Relaxed crystal structures

Cu8GeTeS5 (Pmn21), relaxed in r2SCAN:
{"group": "Pmn2_1", "cell": {"a": 6.96, "b": 7.176, "c": 10.088}, "sites": [["Cu", "4b", 0.1902, 0.8299, 0.445], ["Cu", "4b", 0.1921, 0.063, 0.2439], ["Cu", "4b", 0.2243, 0.5461, 0.2887], ["Cu", "2a", 0, 0.628, 0.0624], ["Cu", "2a", 0, 0.9719, 0.89], ["Ge", "2a", 0, 0.253, 0.5428], ["Te", "2a", 0, 0.2571, 0.0578], ["S", "2a", 0, 0.4894, 0.675], ["S", "2a", 0, 0.9704, 0.6355], ["S", "4b", 0.2561, 0.2774, 0.4109], ["S", "2a", 0, 0.7778, 0.2664]]}

Cu8GeTeS5 (Pmn21), relaxed in r2SCAN:
{"group": "Pmn2_1", "cell": {"a": 7.153, "b": 7.045, "c": 9.945}, "sites": [["Cu", "4b", 0.203, 0.3653, 0.145], ["Cu", "4b", 0.2356, 0.986, 0.2414], ["Cu", "4b", 0.2657, 0.6141, 0.3243], ["Cu", "2a", 0, 0.7477, 0.4677], ["Cu", "2a", 0, 0.6052, 0.0135], ["Ge", "2a", 0, 0.2529, 0.4855], ["Te", "2a", 0, 0.2036, -0.0284], ["S", "2a", 0, 0.5005, 0.6225], ["S", "2a", 0, 0.9978, 0.6126], ["S", "4b", 0.2584, 0.2654, 0.3642], ["S", "2a", 0, 0.7634, 0.2291]]}

Cd4GeTeS5 (Cc), relaxed in r2SCAN:
{"group": "Cc", "cell": {"a": 12.741, "b": 7.392, "c": 12.764, "beta": 109.88}, "sites": [["Cd", "4a", 0.111, 0.1315, 0.889], ["Cd", "4a", 0.8338, 0.2072, 0.061], ["Cd", "4a", 0.1369, 0.4069, 0.1871], ["Cd", "4a", 0.94, 0.5655, 0.8883], ["Ge", "4a", 0.3859, 0.2302, 0.1353], ["Te", "4a", 0.1313, 0.2448, 0.3843], ["S", "4a", 0.0048, 0.2807, 0.0051], ["S", "4a", 0.5699, 0.2388, 0.1903], ["S", "4a", 0.3127, 0.2703, 0.9528], ["S", "4a", 0.3409, 0.4755, 0.2124], ["S", "4a", 0.3139, -0.0121, 0.1858]]}

Cu8GeS6 (Pmn21), relaxed in r2SCAN:
{"group": "Pmn2_1", "cell": {"a": 7.088, "b": 7.112, "c": 9.697}, "sites": [["Cu", "4b", 0.2033, 0.3602, 0.135], ["Cu", "4b", 0.2284, 0.9816, 0.2383], ["Cu", "4b", 0.2756, 0.6313, 0.3204], ["Cu", "2a", 0, 0.7526, 0.4655], ["Cu", "2a", 0, 0.6067, 0.002], ["Ge", "2a", 0, 0.2518, 0.4798], ["S", "2a", 0, 0.2666, 0.9716], ["S", "2a", 0, 0.4982, 0.6194], ["S", "2a", 0, 0.0012, 0.6125], ["S", "4b", 0.2589, 0.2576, 0.3563], ["S", "2a", 0, 0.7582, 0.223]]}

Cu8GeS6 (Pmn21), relaxed in HSEsol:
{"group": "Pmn2_1", "cell": {"a": 7.003, "b": 7.03, "c": 9.717}, "sites": [["Cu", "4b", 0.2018, 0.3508, 0.135], ["Cu", "4b", 0.2247, 0.977, 0.2391], ["Cu", "4b", 0.2838, 0.6128, 0.3204], ["Cu", "2a", 0, 0.7543, 0.4631], ["Cu", "2a", 0, 0.6081, 0.0009], ["Ge", "2a", 0, 0.2518, 0.4816], ["S", "2a", 0, 0.259, 0.9714], ["S", "2a", 0, 0.4992, 0.6194], ["S", "2a", 0, 0.0013, 0.6132], ["S", "4b", 0.2586, 0.2566, 0.3581], ["S", "2a", 0, 0.7465, 0.2267]]}

Cd2Ge3TeS5 (Cc), relaxed in r2SCAN:
{"group": "Cc", "cell": {"a": 12.235, "b": 8.311, "c": 12.621, "beta": 113.27}, "sites": [["Ge", "4a", 0.111, 0.1612, 0.889], ["Ge", "4a", 0.8583, 0.2492, 0.052], ["Cd", "4a", 0.1582, 0.4164, 0.1986], ["Cd", "4a", 0.956, 0.6239, 0.8735], ["Ge", "4a", 0.4001, 0.2173, 0.1375], ["Te", "4a", 0.1461, 0.1964, 0.3606], ["S", "4a", 0.0056, 0.3691, 0.994], ["S", "4a", 0.5989, 0.215, 0.2099], ["S", "4a", 0.3235, 0.2835, 0.9522], ["S", "4a", 0.3759, 0.4165, 0.2391], ["S", "4a", 0.3249, 0.9795, 0.163]]}

GeTe2 (I41/acd), relaxed in r2SCAN:
{"group": "I4_1/acd", "origin": 2, "cell": {"a": 12.807, "c": 21.572}, "sites": [["Ge", "32g", 0.3753, 0.343, 0.0606], ["Te", "16d", 0, 0.25, 0.0174], ["Te", "16e", 0.2854, 0, 0.25], ["Te", "32g", 0.0327, 0.9892, 0.1247]]}

Ge5Te6 (Cc), relaxed in r2SCAN:
{"group": "Cc", "cell": {"a": 11.648, "b": 8.966, "c": 15.274, "beta": 110.54}, "sites": [["Ge", "4a", 0.111, 0.2241, 0.889], ["Ge", "4a", 0.8341, 0.278, 0.0186], ["Ge", "4a", 0.1222, 0.3403, 0.193], ["Ge", "4a", 0.9179, 0.6613, 0.8401], ["Ge", "4a", 0.3853, 0.2103, 0.1225], ["Te", "4a", 0.1335, 0.1985, 0.3544], ["Te", "4a", 0.0088, 0.4406, 0.9698], ["Te", "4a", 0.6116, 0.1425, 0.2202], ["Te", "4a", 0.3563, 0.3491, 0.9626], ["Te", "4a", 0.3599, 0.4088, 0.236], ["Te", "4a", 0.2248, 1.0028, 0.089]]}

GeTe2 (I-42d), relaxed in r2SCAN:
{"group": "I-42d", "cell": {"a": 6.455, "c": 10.374}, "sites": [["Ge", "4a", 0, 0, 0], ["Te", "8d", 0.244, 0.25, 0.125]]}

GeTe2 (Fdd2), relaxed in r2SCAN:
{"group": "Fdd2", "cell": {"a": 13.562, "b": 25.955, "c": 7.813}, "sites": [["Ge", "8a", 0, 0, 0], ["Ge", "16b", 0.1236, 0.1384, -0.0141], ["Te", "16b", 0.0506, 0.0739, 0.2093], ["Te", "16b", 0.1659, 0.9804, 0.8444], ["Te", "16b", 0.0582, 0.1289, 0.6738]]}

Ge3Te4S2 (Fdd2), relaxed in r2SCAN:
{"group": "Fdd2", "cell": {"a": 12.014, "b": 24.197, "c": 9.524}, "sites": [["Ge", "8a", 0, 0, 0], ["Ge", "16b", 0.124, 0.1346, 1.0157], ["S", "16b", 0.0342, 0.071, 0.1468], ["Te", "16b", 0.1861, 0.9782, 0.8717], ["Te", "16b", 0.0843, 0.1339, 0.7485]]}

Ge3Te5S (Cc), relaxed in r2SCAN:
{"group": "Cc", "cell": {"a": 7.858, "b": 25.12, "c": 7.796, "beta": 121.07}, "sites": [["Ge", "4a", 0, 0.8807, 0], ["Ge", "4a", 0.1412, 0.0099, 0.2292], ["Ge", "4a", 0.8755, 0.7385, 0.7525], ["S", "4a", 0.8829, 0.9527, 0.0808], ["Te", "4a", 0.3913, 0.0063, 0.1057], ["Te", "4a", 0.726, 0.8073, 0.8922], ["Te", "4a", 0.2511, 0.7472, 0.8788], ["Te", "4a", 0.3138, 0.8561, 0.3428], ["Te", "4a", 0.9779, 0.8975, 0.659]]}
